Relaxed structures: Pm-3m KMgF3(100) on Fm-3m CaF2(111)

5 cells of KMgF3(100) on 6 of CaF2(111), with [010] along [10-1]; the film is strained by +1.0% and −2.9% in the plane and +0.8% along its normal. The learned potential PET-MAD placed the film on the substrate, for up to three pairs of terminations. DFT then relaxed up to 6 Å on each side of the interface, with the rest of the substrate held and the rest of the film rigid, and the same atoms of each slab alone.

The interface (36 Ca, 147 F, 25 K and 25 Mg atoms), relaxed in r2SCAN+rVV10:
233
Lattice="3.8374 0 0 0 19.9395 0 0 0 50.4" pbc="T T F"
F 0.004 0.002 6.563
F 1.923 3.325 6.563
F 0.004 6.649 6.563
F 1.923 9.972 6.563
F 0.004 13.295 6.563
F 1.923 16.618 6.563
Ca 1.921 1.106 7.372
Ca 0.002 4.429 7.372
Ca 1.921 7.752 7.372
Ca 0.002 11.076 7.372
Ca 1.921 14.399 7.372
Ca 0.002 17.722 7.372
F 0.004 2.216 8.162
F 1.923 5.539 8.162
F 0.004 8.862 8.162
F 1.923 12.185 8.162
F 0.004 15.509 8.162
F 1.923 18.832 8.162
F 1.919 1.107 9.705
F 0 4.431 9.705
F 1.919 7.754 9.705
F 0 11.077 9.705
F 1.919 14.4 9.705
F 0 17.724 9.705
Ca 3.834 2.215 10.489
Ca 1.915 5.538 10.489
Ca 3.834 8.861 10.489
Ca 1.915 12.185 10.489
Ca 3.834 15.508 10.489
Ca 1.915 18.831 10.489
F 0 -0.002 11.277
F 1.919 3.322 11.277
F 0 6.645 11.277
F 1.919 9.968 11.277
F 0 13.291 11.277
F 1.919 16.615 11.277
F 0 2.216 12.848
F 1.919 5.539 12.848
F 0 8.862 12.848
F 1.919 12.185 12.848
F 0 15.508 12.848
F 1.919 18.832 12.848
Ca 0 0 13.632
Ca 1.919 3.323 13.632
Ca 0 6.646 13.632
Ca 1.919 9.97 13.632
Ca 0 13.293 13.632
Ca 1.919 16.616 13.632
F 1.919 1.108 14.415
F 0 4.431 14.415
F 1.919 7.754 14.415
F 0 11.077 14.415
F 1.919 14.401 14.415
F 0 17.724 14.415
F 0 0 15.981
F 1.919 3.323 15.981
F 0 6.646 15.981
F 1.919 9.97 15.981
F 0 13.293 15.981
F 1.919 16.616 15.981
Ca 1.919 1.108 16.765
Ca 0 4.431 16.765
Ca 1.919 7.754 16.765
Ca 0 11.077 16.765
Ca 1.919 14.401 16.765
Ca 0 17.724 16.765
F 0 2.216 17.548
F 1.919 5.539 17.548
F 0 8.862 17.548
F 1.919 12.185 17.548
F 0 15.508 17.548
F 1.919 18.832 17.548
F 1.881 1.102 19.064
F 3.819 4.471 19.072
F 0.003 17.69 19.105
F 1.935 7.796 19.151
F 0.017 11.082 19.204
F 1.936 14.361 19.162
Ca 3.784 2.225 19.806
Ca 1.924 5.534 19.852
Ca 1.893 18.817 19.852
Ca 0.022 8.869 19.969
Ca 1.935 12.198 20.021
Ca 0.032 15.512 19.96
F 1.848 3.335 20.55
F 3.786 0.017 20.564
F 0.025 6.629 20.694
F 1.968 16.596 20.701
F 0.011 13.317 20.844
F 1.955 9.963 20.865
F 3.714 2.296 22.049
F 1.802 18.833 22.114
F 1.968 5.432 22.173
F 0.086 8.713 22.372
F 1.914 12.238 22.444
F 0.104 15.682 22.354
Ca 3.743 0.163 22.849
Ca 1.761 3.248 22.909
Ca 0.146 6.438 22.998
Ca 1.949 16.803 23.093
Ca 1.902 9.799 23.228
Ca 0.056 13.318 23.22
F 1.806 1.123 23.45
F 3.667 4.189 23.792
F 2.201 7.419 23.89
F 3.707 10.984 23.86
F 2.216 14.689 23.931
F 3.632 18.157 23.901
F 1.42 3.105 25.487
F 3.205 13.012 25.608
F 3.353 1.06 25.654
F 2.991 9.135 25.732
Mg 3.328 3.201 25.777
Mg 3.236 18.9 25.848
F 0.879 7.129 25.947
Mg 2.793 7.163 25.942
F 1.335 11.082 25.906
Mg 3.258 11.076 25.885
Mg 2.88 14.959 25.942
F 2.943 16.893 25.923
F 1.32 18.971 25.859
F 2.99 5.191 26.03
F 0.97 14.977 26.068
K 1.306 1.06 27.669
F 3.216 3.055 27.755
F 3.179 19.021 27.834
K 1.129 5.13 27.867
F 2.929 7.205 27.908
K 1.113 9.109 27.882
F 3.151 11.093 27.866
K 1.142 13.035 27.911
F 2.973 14.917 27.919
K 1.138 17 27.868
F 3.112 1.095 29.824
F 1.199 3.099 29.805
Mg 3.117 3.071 29.815
F 3.076 5.081 29.823
F 3.079 17.034 29.846
Mg 3.111 19.042 29.837
F 1.123 7.08 29.885
Mg 3.043 7.087 29.877
F 3.066 9.085 29.884
F 1.169 11.057 29.857
Mg 3.086 11.065 29.88
F 3.072 13.039 29.9
F 1.136 15.036 29.892
Mg 3.056 15.039 29.883
F 1.193 19.033 29.851
K 1.163 1.091 31.857
F 3.081 3.085 31.857
K 1.163 5.079 31.857
F 3.081 7.073 31.857
K 1.163 9.067 31.857
F 3.081 11.061 31.857
K 1.163 13.055 31.857
F 3.081 15.049 31.857
K 1.163 17.043 31.857
F 3.081 19.037 31.857
F 3.081 1.091 33.847
F 1.163 3.085 33.847
Mg 3.081 3.085 33.847
F 3.081 5.079 33.847
F 1.163 7.073 33.847
Mg 3.081 7.073 33.847
F 3.081 9.067 33.847
F 1.163 11.061 33.847
Mg 3.081 11.061 33.847
F 3.081 13.055 33.847
F 1.163 15.049 33.847
Mg 3.081 15.049 33.847
F 3.081 17.043 33.847
F 1.163 19.037 33.847
Mg 3.081 19.037 33.847
K 1.163 1.091 35.838
F 3.081 3.085 35.838
K 1.163 5.079 35.838
F 3.081 7.073 35.838
K 1.163 9.067 35.838
F 3.081 11.061 35.838
K 1.163 13.055 35.838
F 3.081 15.049 35.838
K 1.163 17.043 35.838
F 3.081 19.037 35.838
F 3.081 1.091 37.828
F 1.163 3.085 37.828
Mg 3.081 3.085 37.828
F 3.081 5.079 37.828
F 1.163 7.073 37.828
Mg 3.081 7.073 37.828
F 3.081 9.067 37.828
F 1.163 11.061 37.828
Mg 3.081 11.061 37.828
F 3.081 13.055 37.828
F 1.163 15.049 37.828
Mg 3.081 15.049 37.828
F 3.081 17.043 37.828
F 1.163 19.037 37.828
Mg 3.081 19.037 37.828
K 1.16 1.087 39.815
F 3.08 3.084 39.824
K 1.16 5.075 39.815
F 3.08 7.072 39.824
K 1.16 9.063 39.815
F 3.08 11.06 39.824
K 1.16 13.051 39.815
F 3.08 15.048 39.824
K 1.16 17.039 39.815
F 3.08 19.036 39.824
F 3.08 1.091 41.813
F 1.16 3.084 41.814
Mg 3.079 3.085 41.828
F 3.08 5.078 41.813
F 1.16 7.072 41.814
Mg 3.079 7.072 41.828
F 3.08 9.066 41.813
F 1.16 11.06 41.814
Mg 3.079 11.06 41.828
F 3.08 13.054 41.813
F 1.16 15.048 41.814
Mg 3.079 15.048 41.828
F 3.08 17.042 41.813
F 1.16 19.036 41.814
Mg 3.079 19.036 41.828
K 1.162 1.09 43.752
F 3.078 3.084 43.818
K 1.162 5.078 43.752
F 3.078 7.072 43.818
K 1.162 9.066 43.752
F 3.078 11.06 43.818
K 1.162 13.053 43.752
F 3.078 15.048 43.818
K 1.162 17.041 43.752
F 3.078 19.036 43.818

The strained slab of Pm-3m KMgF3(100) alone (75 F, 25 K and 25 Mg atoms), relaxed in r2SCAN+rVV10:
125
Lattice="3.8374 0 0 0 19.9395 0 0 0 32" pbc="T T F"
F 1.16 3.09 6.968
F 1.159 7.078 6.968
F 1.159 11.065 6.965
F 1.159 15.052 6.968
F 1.159 19.041 6.965
F 3.076 1.096 7.08
Mg 3.078 3.09 7.144
F 3.075 5.083 7.078
Mg 3.077 7.078 7.143
F 3.074 9.071 7.077
Mg 3.077 11.066 7.141
F 3.075 13.059 7.077
Mg 3.077 15.053 7.143
F 3.075 17.046 7.079
Mg 3.077 19.041 7.142
K 1.159 1.096 9.038
K 1.16 5.082 9.036
K 1.157 9.072 9.03
K 1.161 13.059 9.036
K 1.158 17.046 9.037
F 3.079 3.09 9.091
F 3.078 7.077 9.09
F 3.077 11.064 9.089
F 3.079 15.052 9.09
F 3.078 19.04 9.09
F 3.079 1.096 11.076
F 1.16 3.09 11.073
Mg 3.08 3.091 11.084
F 3.078 5.084 11.077
F 1.162 7.078 11.074
Mg 3.081 7.081 11.084
F 3.074 9.071 11.078
F 1.16 11.064 11.071
Mg 3.078 11.065 11.083
F 3.079 13.06 11.075
F 1.161 15.052 11.072
Mg 3.08 15.054 11.083
F 3.079 17.047 11.076
F 1.161 19.041 11.072
Mg 3.08 19.042 11.083
K 1.161 1.095 13.073
F 3.08 3.089 13.073
K 1.161 5.083 13.073
F 3.08 7.077 13.073
K 1.161 9.071 13.073
F 3.08 11.065 13.073
K 1.161 13.059 13.073
F 3.08 15.053 13.073
K 1.161 17.047 13.073
F 3.08 19.041 13.073
F 3.08 1.095 15.064
F 1.161 3.089 15.064
Mg 3.08 3.089 15.064
F 3.08 5.083 15.064
F 1.161 7.077 15.064
Mg 3.08 7.077 15.064
F 3.08 9.071 15.064
F 1.161 11.065 15.064
Mg 3.08 11.065 15.064
F 3.08 13.059 15.064
F 1.161 15.053 15.064
Mg 3.08 15.053 15.064
F 3.08 17.047 15.064
F 1.161 19.041 15.064
Mg 3.08 19.041 15.064
K 1.161 1.095 17.055
F 3.08 3.089 17.055
K 1.161 5.083 17.055
F 3.08 7.077 17.055
K 1.161 9.071 17.055
F 3.08 11.065 17.055
K 1.161 13.059 17.055
F 3.08 15.053 17.055
K 1.161 17.047 17.055
F 3.08 19.041 17.055
F 3.08 1.095 19.045
F 1.161 3.089 19.045
Mg 3.08 3.089 19.045
F 3.08 5.083 19.045
F 1.161 7.077 19.045
Mg 3.08 7.077 19.045
F 3.08 9.071 19.045
F 1.161 11.065 19.045
Mg 3.08 11.065 19.045
F 3.08 13.059 19.045
F 1.161 15.053 19.045
Mg 3.08 15.053 19.045
F 3.08 17.047 19.045
F 1.161 19.041 19.045
Mg 3.08 19.041 19.045
K 1.159 1.092 21.032
F 3.078 3.089 21.041
K 1.159 5.08 21.032
F 3.078 7.076 21.041
K 1.159 9.068 21.032
F 3.078 11.064 21.041
K 1.159 13.055 21.032
F 3.078 15.052 21.041
K 1.159 17.043 21.032
F 3.078 19.04 21.041
F 3.078 1.095 23.03
F 1.159 3.089 23.031
Mg 3.078 3.089 23.044
F 3.078 5.083 23.03
F 1.159 7.077 23.031
Mg 3.078 7.077 23.044
F 3.078 9.071 23.03
F 1.159 11.064 23.031
Mg 3.078 11.065 23.044
F 3.078 13.059 23.03
F 1.159 15.052 23.031
Mg 3.078 15.053 23.044
F 3.078 17.046 23.03
F 1.159 19.04 23.031
Mg 3.078 19.041 23.044
K 1.161 1.094 24.969
F 3.076 3.089 25.035
K 1.161 5.082 24.969
F 3.076 7.077 25.035
K 1.161 9.07 24.969
F 3.076 11.065 25.035
K 1.161 13.058 24.969
F 3.076 15.052 25.035
K 1.161 17.046 24.969
F 3.076 19.04 25.035

The interface (36 Ca, 147 F, 25 K and 25 Mg atoms), relaxed in r2SCAN+rVV10:
233
Lattice="3.8374 0 0 0 19.9395 0 0 0 51.2" pbc="T T F"
F 0.004 0.002 6.688
F 1.923 3.325 6.688
F 0.004 6.649 6.688
F 1.923 9.972 6.688
F 0.004 13.295 6.688
F 1.923 16.618 6.688
Ca 1.921 1.106 7.497
Ca 0.002 4.429 7.497
Ca 1.921 7.752 7.497
Ca 0.002 11.076 7.497
Ca 1.921 14.399 7.497
Ca 0.002 17.722 7.497
F 0.004 2.216 8.287
F 1.923 5.539 8.287
F 0.004 8.862 8.287
F 1.923 12.185 8.287
F 0.004 15.509 8.287
F 1.923 18.832 8.287
F 1.919 1.107 9.829
F 0 4.431 9.829
F 1.919 7.754 9.829
F 0 11.077 9.829
F 1.919 14.4 9.829
F 0 17.724 9.829
Ca 3.834 2.215 10.614
Ca 1.915 5.538 10.614
Ca 3.834 8.861 10.614
Ca 1.915 12.185 10.614
Ca 3.834 15.508 10.614
Ca 1.915 18.831 10.614
F 0 -0.002 11.402
F 1.919 3.322 11.402
F 0 6.645 11.402
F 1.919 9.968 11.402
F 0 13.291 11.402
F 1.919 16.615 11.402
F 0 2.216 12.973
F 1.919 5.539 12.973
F 0 8.862 12.973
F 1.919 12.185 12.973
F 0 15.508 12.973
F 1.919 18.832 12.973
Ca 0 0 13.757
Ca 1.919 3.323 13.757
Ca 0 6.646 13.757
Ca 1.919 9.97 13.757
Ca 0 13.293 13.757
Ca 1.919 16.616 13.757
F 1.919 1.108 14.54
F 0 4.431 14.54
F 1.919 7.754 14.54
F 0 11.077 14.54
F 1.919 14.401 14.54
F 0 17.724 14.54
F 0 0 16.106
F 1.919 3.323 16.106
F 0 6.646 16.106
F 1.919 9.97 16.106
F 0 13.293 16.106
F 1.919 16.616 16.106
Ca 1.919 1.108 16.89
Ca 0 4.431 16.89
Ca 1.919 7.754 16.89
Ca 0 11.077 16.89
Ca 1.919 14.401 16.89
Ca 0 17.724 16.89
F 0 2.216 17.673
F 1.919 5.539 17.673
F 0 8.862 17.673
F 1.919 12.185 17.673
F 0 15.508 17.673
F 1.919 18.832 17.673
F 1.917 1.111 19.21
F 0 4.454 19.229
F 3.837 17.702 19.224
F 1.917 7.773 19.264
F 3.837 11.077 19.279
F 1.921 14.379 19.257
Ca 3.834 2.219 19.965
Ca 1.92 5.552 20.015
Ca 3.836 15.492 20.041
Ca 1.918 18.816 19.975
Ca 3.832 8.874 20.073
Ca 1.922 12.188 20.09
F 3.834 0.001 20.721
F 1.916 3.325 20.75
F 0.003 6.644 20.84
F 1.919 16.611 20.796
F 1.91 9.973 20.899
F 0.006 13.295 20.884
F 0.001 2.205 22.259
F 1.904 18.856 22.264
F 1.919 5.487 22.355
F 3.829 8.828 22.442
F 0.01 15.553 22.379
F 1.922 12.216 22.468
Ca 0.028 0.028 23.019
Ca 1.887 3.265 23.054
Ca 1.873 16.703 23.132
Ca 0.035 6.56 23.175
Ca 1.865 9.938 23.258
Ca 0.06 13.349 23.266
F 1.98 1.072 23.824
F 3.782 4.295 23.908
F 3.754 17.843 23.866
F 1.962 7.655 23.976
F 3.78 11.098 24.005
F 2 14.546 23.985
F 0.868 1.521 26.422
F 0.932 5.561 26.407
F 0.983 9.492 26.378
F 0.827 13.408 26.36
F 1.033 17.393 26.404
K 2.886 3.526 26.494
K 2.826 7.507 26.527
K 2.848 11.462 26.511
K 2.866 15.441 26.481
K 2.821 19.447 26.455
Mg 0.915 1.504 28.392
F 2.833 1.504 28.431
F 0.929 3.511 28.41
Mg 0.931 5.506 28.396
F 2.85 5.501 28.425
F 0.932 7.501 28.435
Mg 0.94 9.485 28.392
F 2.859 9.486 28.413
F 0.923 11.47 28.422
Mg 0.905 13.455 28.378
F 2.823 13.458 28.398
F 0.931 15.439 28.404
Mg 0.954 17.441 28.385
F 2.874 17.444 28.42
F 0.931 19.439 28.392
F 0.922 1.5 30.4
K 2.846 3.494 30.409
F 0.93 5.495 30.403
K 2.85 7.487 30.42
F 0.934 9.485 30.401
K 2.843 11.475 30.417
F 0.917 13.463 30.395
K 2.848 15.458 30.407
F 0.942 17.447 30.397
K 2.849 19.444 30.403
Mg 0.929 1.502 32.399
F 2.848 1.502 32.399
F 0.929 3.496 32.399
Mg 0.929 5.49 32.399
F 2.848 5.49 32.399
F 0.929 7.484 32.399
Mg 0.929 9.478 32.399
F 2.848 9.478 32.399
F 0.929 11.472 32.399
Mg 0.929 13.466 32.399
F 2.848 13.466 32.399
F 0.929 15.46 32.399
Mg 0.929 17.454 32.399
F 2.848 17.454 32.399
F 0.929 19.448 32.399
F 0.929 1.502 34.389
K 2.848 3.496 34.389
F 0.929 5.49 34.389
K 2.848 7.484 34.389
F 0.929 9.478 34.389
K 2.848 11.472 34.389
F 0.929 13.466 34.389
K 2.848 15.46 34.389
F 0.929 17.454 34.389
K 2.848 19.448 34.389
Mg 0.929 1.502 36.38
F 2.848 1.502 36.38
F 0.929 3.496 36.38
Mg 0.929 5.49 36.38
F 2.848 5.49 36.38
F 0.929 7.484 36.38
Mg 0.929 9.478 36.38
F 2.848 9.478 36.38
F 0.929 11.472 36.38
Mg 0.929 13.466 36.38
F 2.848 13.466 36.38
F 0.929 15.46 36.38
Mg 0.929 17.454 36.38
F 2.848 17.454 36.38
F 0.929 19.448 36.38
F 0.929 1.502 38.37
K 2.848 3.496 38.37
F 0.929 5.49 38.37
K 2.848 7.484 38.37
F 0.929 9.478 38.37
K 2.848 11.472 38.37
F 0.929 13.466 38.37
K 2.848 15.46 38.37
F 0.929 17.454 38.37
K 2.848 19.448 38.37
Mg 0.929 1.504 40.361
F 2.846 1.502 40.37
F 0.927 3.497 40.366
Mg 0.929 5.492 40.361
F 2.846 5.49 40.37
F 0.927 7.485 40.366
Mg 0.929 9.48 40.361
F 2.846 9.478 40.37
F 0.927 11.473 40.366
Mg 0.929 13.468 40.361
F 2.846 13.466 40.37
F 0.927 15.461 40.366
Mg 0.929 17.456 40.361
F 2.846 17.454 40.37
F 0.927 19.449 40.366
F 0.927 1.502 42.353
K 2.844 3.495 42.4
F 0.927 5.49 42.353
K 2.844 7.482 42.4
F 0.927 9.478 42.353
K 2.844 11.47 42.4
F 0.927 13.466 42.353
K 2.844 15.458 42.4
F 0.927 17.453 42.353
K 2.844 19.446 42.4
Mg 0.926 1.503 44.299
Mg 0.926 5.491 44.299
Mg 0.926 9.479 44.299
Mg 0.926 13.466 44.299
Mg 0.926 17.454 44.299
F 0.921 3.496 44.354
F 0.921 7.484 44.354
F 0.921 11.472 44.354
F 0.921 15.459 44.354
F 0.921 19.447 44.354
F 2.845 1.502 44.479
F 2.845 5.49 44.479
F 2.845 9.478 44.479
F 2.845 13.466 44.479
F 2.845 17.454 44.479

The strained slab of Pm-3m KMgF3(100) alone (75 F, 25 K and 25 Mg atoms), relaxed in r2SCAN+rVV10:
125
Lattice="3.8374 0 0 0 19.9395 0 0 0 32" pbc="T T F"
F 0.926 1.5 6.965
K 2.846 3.493 7.031
F 0.926 5.487 6.965
K 2.846 7.481 7.03
F 0.926 9.476 6.964
K 2.846 11.47 7.031
F 0.927 13.464 6.965
K 2.852 15.457 7.031
F 0.926 17.451 6.965
K 2.846 19.445 7.031
Mg 0.926 1.5 8.949
Mg 0.926 5.488 8.949
Mg 0.927 9.476 8.948
Mg 0.927 13.464 8.949
Mg 0.927 17.451 8.948
F 2.845 1.5 8.974
F 0.926 3.493 8.968
F 2.845 5.487 8.974
F 0.926 7.482 8.967
F 2.845 9.476 8.974
F 0.927 11.47 8.967
F 2.846 13.464 8.973
F 0.927 15.458 8.968
F 2.845 17.451 8.974
F 0.927 19.445 8.967
F 0.927 1.5 10.957
K 2.845 3.494 10.967
F 0.927 5.488 10.957
K 2.846 7.481 10.967
F 0.927 9.476 10.957
K 2.847 11.468 10.967
F 0.928 13.463 10.957
K 2.846 15.458 10.968
F 0.927 17.451 10.957
K 2.845 19.445 10.968
Mg 0.928 1.5 12.955
F 2.847 1.5 12.955
F 0.928 3.494 12.955
Mg 0.928 5.488 12.955
F 2.847 5.488 12.955
F 0.928 7.482 12.955
Mg 0.928 9.476 12.955
F 2.847 9.476 12.955
F 0.928 11.469 12.955
Mg 0.928 13.463 12.955
F 2.847 13.463 12.955
F 0.928 15.457 12.955
Mg 0.928 17.451 12.955
F 2.847 17.451 12.955
F 0.928 19.445 12.955
F 0.928 1.5 14.946
K 2.847 3.494 14.946
F 0.928 5.488 14.946
K 2.847 7.482 14.946
F 0.928 9.476 14.946
K 2.847 11.469 14.946
F 0.928 13.463 14.946
K 2.847 15.457 14.946
F 0.928 17.451 14.946
K 2.847 19.445 14.946
Mg 0.928 1.5 16.936
F 2.847 1.5 16.936
F 0.928 3.494 16.936
Mg 0.928 5.488 16.936
F 2.847 5.488 16.936
F 0.928 7.482 16.936
Mg 0.928 9.476 16.936
F 2.847 9.476 16.936
F 0.928 11.469 16.936
Mg 0.928 13.463 16.936
F 2.847 13.463 16.936
F 0.928 15.457 16.936
Mg 0.928 17.451 16.936
F 2.847 17.451 16.936
F 0.928 19.445 16.936
F 0.928 1.5 18.927
K 2.847 3.494 18.927
F 0.928 5.488 18.927
K 2.847 7.482 18.927
F 0.928 9.476 18.927
K 2.847 11.469 18.927
F 0.928 13.463 18.927
K 2.847 15.457 18.927
F 0.928 17.451 18.927
K 2.847 19.445 18.927
Mg 0.928 1.502 20.917
F 2.846 1.5 20.927
F 0.926 3.495 20.923
Mg 0.928 5.489 20.917
F 2.846 5.488 20.927
F 0.926 7.482 20.923
Mg 0.928 9.477 20.917
F 2.846 9.476 20.927
F 0.926 11.47 20.923
Mg 0.928 13.465 20.917
F 2.846 13.463 20.927
F 0.926 15.458 20.923
Mg 0.928 17.453 20.917
F 2.846 17.451 20.927
F 0.926 19.446 20.923
F 0.926 1.499 22.909
F 0.926 5.487 22.909
F 0.926 9.475 22.909
F 0.926 13.463 22.909
F 0.926 17.451 22.909
K 2.844 3.492 22.956
K 2.844 7.48 22.956
K 2.844 11.468 22.956
K 2.844 15.456 22.956
K 2.844 19.444 22.956
Mg 0.925 1.5 24.856
F 0.92 3.493 24.91
Mg 0.925 5.488 24.856
F 0.92 7.481 24.91
Mg 0.925 9.476 24.856
F 0.92 11.469 24.91
Mg 0.925 13.464 24.856
F 0.92 15.457 24.91
Mg 0.925 17.452 24.856
F 0.92 19.445 24.91
F 2.845 1.5 25.036
F 2.845 5.488 25.036
F 2.845 9.476 25.036
F 2.845 13.464 25.036
F 2.845 17.451 25.036
